Relaxed structures: P-3m1 Nd2O2S(01-11) on I-42d MgGeP2(110)

4 cells of Nd2O2S(01-11) on 3 of MgGeP2(110), with [1-213] along [1-10]; the film is strained by +3.7% and +3.1% in the plane and −2.2% along its normal. The learned potential PET-MAD placed the film on the substrate, for up to three pairs of terminations. DFT then relaxed up to 6 Å on each side of the interface, with the rest of the substrate held and the rest of the film rigid, and the same atoms of each slab alone.

The interface (27 Ge, 27 Mg, 48 Nd, 48 O, 54 P and 24 S atoms), relaxed in r2SCAN+rVV10:
228
Lattice="4.9471 6.4462 0 -15.0726 6.4462 0 0 0 50.4" pbc="T T F"
P -8.509 3.839 7.543
P -1.835 3.839 7.543
P -10.235 10.285 7.543
P -12.502 7.289 7.915
P -5.828 7.289 7.915
P 0.845 7.289 7.915
Mg -8.159 6.226 8.219
Mg -1.486 6.226 8.219
Mg -9.885 12.672 8.219
Ge -3.73 3.086 8.346
Ge -12.13 9.532 8.346
Ge -5.456 9.532 8.346
P -5.184 4.101 9.798
P 1.49 4.101 9.798
P -6.91 10.548 9.798
Mg -0.878 3.228 9.852
Ge -11.708 6.43 9.931
Ge -5.035 6.43 9.931
Ge 1.638 6.43 9.931
Mg -9.277 9.674 9.852
Mg -2.604 9.674 9.852
P -1.105 0.72 10.116
P -9.504 7.166 10.116
P -2.831 7.166 10.116
P -12.834 7.145 11.859
P -6.16 7.145 11.859
P 0.513 7.145 11.859
Mg -4.205 3.22 12.002
Mg 2.468 3.22 12.002
Ge -15.049 6.443 12.013
Ge -8.376 6.443 12.013
Ge -1.702 6.443 12.013
Mg -5.932 9.666 12.002
P -8.492 4.115 12.084
P -1.818 4.115 12.084
P -10.218 10.561 12.084
P -0.975 0.903 13.904
P -9.375 7.349 13.904
P -2.701 7.349 13.904
Ge -7.536 3.223 14.027
Ge -0.863 3.223 14.027
Mg -11.736 6.446 14.027
Mg -5.063 6.446 14.027
Mg 1.61 6.446 14.027
Ge -9.262 9.669 14.027
P -5.324 3.932 14.149
P 1.349 3.932 14.149
P -7.05 10.378 14.149
P -8.661 3.932 15.936
P -1.988 3.932 15.936
P -10.387 10.378 15.936
Mg 0 0 16.058
Ge -4.2 3.223 16.058
Ge 2.474 3.223 16.058
Mg -8.399 6.446 16.058
Mg -1.726 6.446 16.058
Ge -5.926 9.669 16.058
P -12.711 7.349 16.181
P -6.038 7.349 16.181
P 0.635 7.349 16.181
P -5.175 4.126 17.967
P 1.498 4.126 17.967
P -6.901 10.572 17.967
Mg -7.536 3.223 18.09
Mg -0.863 3.223 18.09
Ge -11.736 6.446 18.09
Ge -5.063 6.446 18.09
Ge 1.61 6.446 18.09
Mg -9.262 9.669 18.09
P -1.125 0.709 18.212
P -9.524 7.155 18.212
P -2.851 7.155 18.212
P 0.429 7.202 19.909
P -12.826 7.106 20.036
P -6.214 7.188 20.005
Mg -4.201 3.253 20.114
Ge -1.731 6.381 20.096
Mg -12.579 9.636 20.128
P -8.566 4.125 20.187
P -1.849 4.081 20.24
Ge -15.061 6.444 20.166
Ge -8.435 6.454 20.164
Mg -6.019 9.719 20.187
P -10.195 10.539 20.322
Mg 1.661 6.515 21.92
P -2.568 7.306 22.045
Ge -2.517 9.611 21.978
P -0.868 0.917 22.121
Mg -4.997 6.511 22.115
Ge -0.865 3.3 22.2
P -5.314 4.042 22.244
P 1.321 3.989 22.205
P -9.402 7.251 22.166
Mg -11.824 6.431 22.288
Ge -9.39 9.597 22.342
P -7.092 10.304 22.51
Ge -5.651 9.136 23.83
P -3.527 9.995 23.989
Ge -4.049 3.329 24.056
Mg -8.171 6.072 24.111
P -1.852 4.155 24.186
Mg -1.255 6.733 24.214
P 1.133 7.476 24.154
P -10.693 10.182 24.193
Ge 2.05 3.173 24.255
Mg 3.501 6.117 24.356
P -13.021 7.242 24.384
P -5.83 7.024 24.479
O -4.686 3.887 25.728
O -12.044 7.205 25.827
O -8.409 5.81 26.083
Nd -6.981 3.873 26.669
S -1.245 7.323 26.735
Nd -3.043 2.162 26.795
Nd -10.621 5.481 26.803
O -0.804 2.215 26.865
S 2.966 5.741 26.858
Nd -14.322 7.04 26.933
S -8.337 10.581 26.942
Nd 0.073 4.237 26.969
Nd -3.824 6.01 26.964
S -4.745 9.133 26.981
Nd -11.149 9.323 27.019
Nd -7.44 7.708 27.107
O -2.489 4.281 27.735
O -6.032 5.811 27.736
O 1.728 2.571 27.821
O -9.828 7.517 27.77
O -7.05 3.384 28.977
O -3.368 1.724 29.055
O -10.788 5.059 29.062
O -14.554 6.577 29.189
Nd 3.141 6.448 29.72
Nd -0.701 8.021 29.69
Nd -4.396 9.681 29.721
Nd -8.149 11.256 29.745
S 0.308 5.074 29.773
S -3.467 6.715 29.834
S -7.179 8.297 29.885
S -10.936 9.964 29.882
Nd -2.478 3.767 30.021
Nd 1.357 2.179 30.092
Nd -6.199 5.365 30.051
Nd -9.966 7.038 30.077
O -0.996 1.998 30.74
O -4.769 3.576 30.735
O -8.48 5.214 30.747
O -12.236 6.838 30.772
O 2.929 5.971 32.021
O -0.84 7.582 32.021
O -4.608 9.194 32.021
O -8.376 10.806 32.021
Nd 0.607 5.798 32.712
Nd -3.161 7.41 32.712
Nd -6.929 9.021 32.712
Nd -10.698 10.633 32.712
S 1.615 2.848 32.877
S -2.153 4.459 32.877
S -5.921 6.071 32.877
S -9.689 7.682 32.877
Nd -1.149 1.508 33.041
Nd -4.917 3.119 33.041
Nd -8.685 4.731 33.041
Nd -12.453 6.343 33.041
O 1.478 7.783 33.733
O -2.29 9.395 33.733
O -6.058 11.006 33.733
O -9.826 12.618 33.733
O 0.425 5.311 35.015
O -3.343 6.922 35.015
O -7.111 8.534 35.015
O -10.879 10.145 35.015
Nd 1.872 3.526 35.705
Nd -1.897 5.138 35.705
Nd -5.665 6.75 35.705
Nd -9.433 8.361 35.705
S -0.888 2.187 35.87
S -4.656 3.799 35.87
S -8.424 5.41 35.87
S -12.192 7.022 35.87
Nd 1.295 7.294 36.035
Nd -2.473 8.905 36.035
Nd -6.241 10.517 36.035
Nd -10.009 12.128 36.035
O 2.743 5.511 36.726
O -1.025 7.123 36.726
O -4.793 8.734 36.726
O -8.561 10.346 36.726
O 1.715 3.094 38.067
O -2.053 4.705 38.067
O -5.821 6.317 38.067
O -9.589 7.928 38.067
Nd -0.599 2.887 38.744
Nd -4.367 4.499 38.744
Nd -8.135 6.11 38.744
Nd -11.903 7.722 38.744
S -3.374 1.56 38.938
S -7.142 3.171 38.938
S -10.91 4.783 38.938
S -14.678 6.394 38.938
Nd 2.569 5.082 39.149
Nd -1.199 6.694 39.149
Nd -4.967 8.306 39.149
Nd -8.735 9.917 39.149
O 0.248 4.877 39.858
O -3.52 6.488 39.858
O -7.288 8.1 39.858
O -11.056 9.711 39.858
O -0.796 2.401 41.03
O -4.564 4.013 41.03
O -8.332 5.624 41.03
O -12.1 7.236 41.03
Nd -3.086 2.259 41.767
Nd -6.854 3.87 41.767
Nd -10.622 5.482 41.767
Nd -14.39 7.093 41.767
S 2.865 5.799 42.115
S -0.903 7.411 42.115
S -4.671 9.022 42.115
S -8.439 10.634 42.115
Nd 0.052 4.388 42.175
Nd -3.716 6 42.175
Nd -7.484 7.611 42.175
Nd -11.252 9.223 42.175
O 1.513 2.596 42.677
O -2.255 4.207 42.677
O -6.023 5.819 42.677
O -9.791 7.431 42.677

The strained slab of P-3m1 Nd2O2S(01-11) alone (48 Nd, 48 O and 24 S atoms), relaxed in r2SCAN+rVV10:
120
Lattice="4.9471 6.4462 0 -15.0726 6.4462 0 0 0 30.24" pbc="T T F"
O -0.755 2.458 7.005
O -4.523 4.069 7.005
O -8.291 5.681 7.005
O -12.059 7.292 7.005
Nd -3.039 2.324 7.505
Nd -6.807 3.935 7.505
Nd -10.575 5.547 7.505
S 2.842 5.697 7.534
Nd -14.344 7.158 7.505
S -0.926 7.309 7.534
S -4.694 8.92 7.534
S -8.463 10.532 7.534
Nd 0.081 4.418 7.901
Nd -3.688 6.03 7.901
Nd -7.456 7.641 7.901
Nd -11.224 9.253 7.901
O 1.565 2.677 8.592
O -2.203 4.288 8.592
O -5.972 5.9 8.592
O -9.74 7.511 8.592
O -3.262 1.779 9.752
O -7.03 3.39 9.752
O -10.798 5.002 9.752
O -14.566 6.613 9.752
Nd 3.145 6.428 10.413
Nd -0.623 8.04 10.413
Nd -4.391 9.651 10.413
Nd -8.159 11.262 10.413
S 0.364 5.098 10.641
S -3.404 6.709 10.641
S -7.172 8.321 10.641
S -10.941 9.932 10.641
Nd 1.351 2.149 10.832
Nd -2.417 3.761 10.832
Nd -6.186 5.372 10.832
Nd -9.954 6.984 10.832
O -0.951 1.973 11.481
O -4.719 3.584 11.481
O -8.487 5.196 11.481
O -12.255 6.807 11.481
O 2.956 5.977 12.766
O -0.812 7.589 12.766
O -4.58 9.2 12.766
O -8.349 10.812 12.766
Nd 0.634 5.805 13.457
Nd -3.134 7.416 13.457
Nd -6.902 9.028 13.457
Nd -10.67 10.639 13.457
S 1.643 2.854 13.621
S -2.125 4.465 13.621
S -5.894 6.077 13.621
S -9.662 7.689 13.621
Nd -1.121 1.514 13.786
Nd -4.89 3.126 13.786
Nd -8.658 4.737 13.786
Nd -12.426 6.349 13.786
O 1.506 7.79 14.478
O -2.262 9.401 14.478
O -6.031 11.013 14.478
O -9.799 12.624 14.478
O 0.452 5.317 15.76
O -3.316 6.928 15.76
O -7.084 8.54 15.76
O -10.852 10.151 15.76
Nd 1.899 3.533 16.45
Nd -1.869 5.144 16.45
Nd -5.637 6.756 16.45
Nd -9.405 8.367 16.45
S -0.861 2.193 16.615
S -4.629 3.805 16.615
S -8.397 5.417 16.615
S -12.165 7.028 16.615
Nd 1.322 7.3 16.779
Nd -2.446 8.911 16.779
Nd -6.214 10.523 16.779
Nd -9.982 12.134 16.779
O 2.771 5.518 17.471
O -0.998 7.129 17.471
O -4.766 8.741 17.471
O -8.534 10.352 17.471
O 1.743 3.1 18.812
O -2.026 4.712 18.812
O -5.794 6.323 18.812
O -9.562 7.934 18.812
Nd -0.572 2.893 19.488
Nd -4.34 4.505 19.488
Nd -8.108 6.117 19.488
Nd -11.876 7.728 19.488
S -3.347 1.566 19.683
S -7.115 3.177 19.683
S -10.883 4.789 19.683
S -14.651 6.401 19.683
Nd 2.596 5.089 19.893
Nd -1.172 6.7 19.893
Nd -4.94 8.312 19.893
Nd -8.708 9.923 19.893
O 0.275 4.883 20.603
O -3.493 6.495 20.603
O -7.261 8.106 20.603
O -11.029 9.718 20.603
O -0.769 2.407 21.775
O -4.537 4.019 21.775
O -8.305 5.63 21.775
O -12.073 7.242 21.775
Nd -3.058 2.265 22.512
Nd -6.827 3.876 22.512
Nd -10.595 5.488 22.512
Nd -14.363 7.099 22.512
Nd 0.08 4.394 22.919
S 2.892 5.805 22.86
Nd -3.689 6.006 22.919
S -0.876 7.417 22.86
Nd -7.457 7.618 22.919
S -4.644 9.028 22.86
Nd -11.225 9.229 22.919
S -8.412 10.64 22.86
O 1.541 2.602 23.422
O -2.228 4.214 23.422
O -5.996 5.825 23.422
O -9.764 7.437 23.422
